Relaxed point defects in Pb2Se5 (P1)

Each is one defect in a periodic cell, named by the atoms that it adds and removes. Nearby atoms may have rearranged, and its site needn't be the most stable one. Unless it was free, the lattice is the bulk crystal's, which may come from another functional.

One interstitial H atom (HPb14Se35, charge +1), loosely relaxed in r2SCAN+rVV10:
50
Lattice="-6.3061 6.6942 -6.3351 -8.6242 -4.8707 -6.2718 -11.4641 -0.3724 5.9264" pbc="T T T"
Se -15.073 1.204 -9.747
Se -17.396 1.402 -9.296
Se -11.987 1.379 -9.29
Se -13.27 4.312 -7.161
Se -11.688 -1.677 -6.947
Se -7.815 4.127 -6.92
Pb -20.845 1.423 -6.702
Se -14.007 -1.377 -6.568
Pb -15.51 1.281 -6.573
Se -8.67 -1.442 -6.474
Pb -10.454 1.149 -6.527
Se -10.152 4.265 -6.485
Se -18.281 2.56 -5.134
Se -11.412 -3.462 -5.006
Se -12.933 2.44 -5.047
Se -7.451 2.205 -4.767
H -5.695 -2.476 -4.093
Pb -19.491 -1.959 -3.746
Se -21.132 0.678 -3.727
Pb -20.562 3.831 -3.707
Pb -15.493 3.796 -3.698
Pb -14.217 -2.15 -3.603
Se -15.744 0.504 -3.571
Pb -10.038 3.59 -3.593
Se -11.864 6.22 -3.557
Pb -9.006 -2.259 -3.55
Se -10.393 0.379 -3.547
Pb -4.895 3.47 -3.519
Se -4.935 0.056 -3.391
Se -18.072 0.838 -3.253
Se -12.721 0.694 -3.17
Se -7.254 0.446 -3.021
Se -12.36 -2.201 -0.929
Se -17.816 -2.093 -0.948
Se -13.866 3.594 -0.884
Se -8.403 3.363 -0.731
Se -16.192 3.897 -0.489
Se -14.675 -2.096 -0.415
Pb -16.266 0.559 -0.375
Se -10.731 3.664 -0.39
Se -9.283 -2.232 -0.349
Pb -11.083 0.441 -0.346
Pb -5.683 0.234 -0.206
Pb -0.447 0.173 -0.209
Se -17.457 -3.977 0.928
Se -13.614 1.803 0.948
Se -8.165 1.595 1.171
Se -10.95 -0.244 2.587
Se -13.292 -0.049 2.975
Se -7.88 -0.251 3.235

One interstitial H atom (HPb14Se35, charge -1), relaxed in r2SCAN+rVV10:
50
Lattice="-6.3061 6.6942 -6.3351 -8.6242 -4.8707 -6.2718 -11.4641 -0.3724 5.9264" pbc="T T T"
Se -17.498 1.454 -9.469
Se -15.068 1.204 -9.422
Se -12.233 1.494 -9.342
H -12.522 2.494 -8.238
Se -17.179 -1.211 -7.279
Se -11.76 -1.298 -7.222
Se -7.896 4.313 -7.103
Se -14.055 -1.425 -6.598
Se -10.216 4.264 -6.567
Se -8.691 -1.611 -6.515
Pb -15.579 1.175 -6.475
Pb -20.958 1.324 -6.544
Pb -10.085 0.979 -6.271
Se -18.269 2.459 -5.08
Se -12.88 2.349 -4.989
Se -11.348 -3.583 -4.902
Se -7.456 2.169 -4.854
Pb -19.235 -2.093 -3.787
Pb -20.813 3.878 -3.816
Pb -15.45 3.661 -3.712
Pb -8.621 -2.281 -3.574
Pb -13.86 -2.239 -3.645
Pb -10.065 3.493 -3.618
Pb -4.809 3.189 -3.44
Se -20.85 0.756 -3.258
Se -18.391 0.82 -3.311
Se -15.437 0.526 -3.211
Se -12.959 0.69 -3.235
Se -11.889 6.215 -3.197
Se -10.142 0.395 -3.119
Se -7.429 0.487 -3.09
Se -4.888 0.228 -3.033
Se -12.415 -2.026 -1.06
Se -17.831 -1.901 -1.122
Se -13.972 3.812 -1.074
Se -7.031 -2.169 -0.953
Se -16.27 3.748 -0.477
Pb -20.043 -5.23 -0.381
Se -14.708 -2.144 -0.433
Pb -16.135 0.482 -0.359
Se -10.862 3.593 -0.434
Se -9.327 -2.294 -0.332
Pb -10.79 0.352 -0.296
Pb -5.323 0.191 -0.152
Se -17.404 -3.919 1.13
Se -13.532 1.61 1.115
Se -8.118 1.468 1.238
Se -13.344 -0.023 2.902
Se -10.963 -0.359 2.967
Se -7.948 -0.165 3.034

One interstitial H atom (HPb14Se35, atomic moments summing to 0.6 μB), loosely relaxed in r2SCAN+rVV10:
50
Lattice="-6.3061 6.6942 -6.3351 -8.6242 -4.8707 -6.2718 -11.4641 -0.3724 5.9264" pbc="T T T"
Se -15.109 1.247 -9.794
Se -17.399 1.322 -9.16
Se -12.006 1.311 -9.234
Se -13.265 4.325 -7.18
Se -11.565 -1.672 -6.929
Se -16.871 -1.493 -6.942
Se -7.842 4.122 -6.908
Se -14.11 -1.354 -6.725
Se -8.652 -1.457 -6.562
Pb -20.859 1.372 -6.64
Pb -15.545 1.275 -6.524
Se -10.183 4.281 -6.484
Pb -10.418 1.138 -6.445
Se -11.466 -3.33 -5.098
Se -18.297 2.548 -5.133
Se -12.954 2.44 -5.029
Se -7.485 2.195 -4.761
H -5.689 -2.506 -4.067
Pb -19.437 -1.94 -3.83
Pb -14.216 -2.146 -3.653
Se -21.145 0.658 -3.704
Pb -20.564 3.822 -3.7
Pb -15.478 3.826 -3.684
Pb -9.005 -2.257 -3.579
Se -15.734 0.501 -3.553
Pb -4.914 3.519 -3.554
Se -11.856 6.262 -3.567
Se -10.387 0.359 -3.515
Pb -10.043 3.622 -3.544
Se -4.926 0.021 -3.369
Se -18.066 0.814 -3.25
Se -12.719 0.677 -3.168
Se -7.251 0.428 -3.028
Se -12.33 -2.199 -0.953
Se -17.741 -2.116 -0.937
Se -13.849 3.604 -0.829
Se -16.248 3.902 -0.566
Se -14.649 -2.071 -0.462
Se -10.838 3.658 -0.478
Se -9.275 -2.196 -0.364
Pb -11.069 0.437 -0.332
Pb -16.211 0.552 -0.315
Pb -5.656 0.215 -0.2
Pb -0.477 0.162 -0.216
Se -17.521 -3.952 0.907
Se -13.633 1.816 0.923
Se -8.197 1.673 1.127
Se -10.94 -0.225 2.586
Se -13.285 -0.105 3.008
Se -7.865 -0.329 3.325

One Pb vacancy (Pb17Se45), relaxed in r2SCAN+rVV10:
62
Lattice="1.6706 10.8842 6.0786 4.1135 -1.5153 12.3915 18.1461 3.2013 18.7711" pbc="T T T"
Pb 3.327 5.076 6.045
Se 4.698 2.52 6.095
Pb 3.362 7.477 9.032
Se 4.505 11.121 9.009
Pb 5.032 1.676 9.127
Se 2.958 4.451 9.112
Se 6.048 4.665 9.526
Se 4.794 7.757 11.542
Se 6.393 1.793 11.756
Se 4.048 1.78 12.198
Se 7.916 7.533 12.199
Se 9.431 1.604 12.372
Pb 8.036 4.219 12.362
Pb 6.475 10.113 12.368
Se 5.218 5.6 13.827
Se 9.068 11.244 13.832
Se 10.581 5.487 13.939
Pb 8.157 6.741 15.12
Pb 9.863 0.836 15.326
Se 11.683 9.206 15.316
Se 6.234 9.485 15.261
Se 7.711 3.442 15.356
Se 13.123 3.435 15.632
Se 5.404 3.989 15.613
Se 9.346 9.586 15.609
Se 10.775 3.874 15.758
Se 9.526 6.619 17.815
Se 15.053 6.648 17.945
Se 11.146 0.933 17.996
Se 12.729 6.618 18.468
Pb 11.473 9.229 18.459
Pb 12.763 3.348 18.609
Se 7.457 7.494 18.558
Se 8.065 9.761 19.123
Se 13.843 10.409 19.985
Se 9.914 4.738 20.06
Se 15.396 4.524 20.231
Pb 12.996 5.793 21.449
Se 10.824 8.681 21.414
Pb 17.894 5.751 21.458
Pb 16.977 11.674 21.592
Se 12.491 2.695 21.707
Se 16.372 8.419 21.652
Se 14.016 8.779 21.806
Se 17.986 2.609 21.96
Se 15.614 2.896 22.031
Se 19.797 5.898 24.075
Se 14.36 6.005 24.093
Se 18.255 11.918 24.246
Se 17.504 5.872 24.681
Pb 16.042 8.45 24.741
Se 15.925 11.708 24.659
Pb 17.569 2.571 24.871
Se 18.608 9.772 26.229
Se 20.125 3.722 26.366
Pb 16.179 10.908 27.588
Pb 17.774 5.058 27.701
Se 18.772 8.1 28.091
Se 20.389 2.192 28.24
Se 17.532 10.978 30.265
Pb 20.836 7.586 31.004
Se 20.653 10.874 30.967
